Relaxed surfaces of WO3 (P6)

Miller indices refer to the conventional cell with roughly a = 10.2 Å, c = 7.6 Å. A slab's termination, or an adsorbate's site, needn't be the most stable one. Unless it was free, the lattice is the bulk crystal's, which may come from another functional.

A (10-10) slab (72 O and 24 W atoms), relaxed in r2SCAN:
96
Lattice="7.7306 0 0 0 10.1224 0 0 0 32.3912" pbc="T T F"
O 2.722 2.806 7.329
O 6.582 7.322 7.329
O 6.592 5.004 8.802
O 2.726 5.121 8.803
W 2.535 3.261 8.944
W 6.4 6.864 8.944
O 0.697 3.209 9.089
O 4.562 6.914 9.094
O 4.705 3.185 9.16
O 0.84 6.941 9.154
W 6.451 3.201 9.549
W 2.584 6.924 9.549
O 6.624 1.381 9.809
O 2.691 1.472 9.786
O 2.758 8.744 9.81
O 6.557 8.653 9.787
O 4.637 0.009 11.053
W 2.54 0.182 11.072
O 2.701 3.817 11.106
O 6.575 6.307 11.105
W 6.405 9.944 11.072
O 0.772 10.117 11.055
O 6.488 3.688 11.212
O 2.613 6.438 11.213
O 2.682 1.273 12.501
O 6.563 1.309 12.491
W 2.499 4.819 12.548
O 4.589 5.137 12.542
W 6.364 5.305 12.547
O 2.7 8.817 12.492
O 6.546 8.854 12.501
O 0.723 4.988 12.555
O 2.714 3.597 13.847
O 6.536 3.723 13.797
O 2.679 6.402 13.797
O 6.57 6.528 13.847
W 6.37 1.959 14.163
W 2.505 8.165 14.162
O 4.604 1.85 14.308
O 0.739 8.267 14.304
O 0.745 1.846 14.355
O 4.61 8.289 14.36
W 2.508 1.738 14.518
W 6.374 8.388 14.518
O 6.564 0.032 14.776
O 2.689 10.094 14.776
O 6.554 2.252 16.149
O 2.686 7.87 16.148
O 2.686 2.253 16.243
O 6.554 7.87 16.243
O 2.689 0.029 17.615
O 6.564 10.091 17.615
W 6.374 1.734 17.873
W 2.508 8.384 17.873
O 4.61 1.834 18.032
O 0.745 8.277 18.036
O 0.739 1.855 18.087
O 4.604 8.273 18.083
W 2.505 1.957 18.229
W 6.37 8.163 18.228
O 6.57 3.595 18.544
O 2.714 6.525 18.544
O 2.679 3.721 18.594
O 6.536 6.399 18.594
W 6.364 4.817 19.844
O 4.589 4.985 19.849
O 0.723 5.134 19.837
W 2.499 5.303 19.843
O 2.7 1.306 19.9
O 6.546 1.269 19.89
O 2.682 8.85 19.89
O 6.563 8.813 19.9
O 2.613 3.685 21.178
O 6.488 6.435 21.179
O 0.772 0.005 21.337
W 6.405 0.178 21.32
O 6.575 3.815 21.286
O 2.701 6.305 21.286
W 2.54 9.941 21.319
O 4.637 10.114 21.338
O 2.758 1.379 22.582
O 6.557 1.469 22.605
O 2.691 8.651 22.605
O 6.624 8.741 22.583
W 2.584 3.198 22.842
W 6.451 6.921 22.843
O 0.84 3.181 23.237
O 4.705 6.938 23.231
O 4.562 3.208 23.297
O 0.697 6.913 23.302
W 6.4 3.258 23.447
W 2.535 6.861 23.447
O 2.726 5.002 23.588
O 6.592 5.118 23.589
O 6.582 2.8 25.062
O 2.722 7.316 25.063
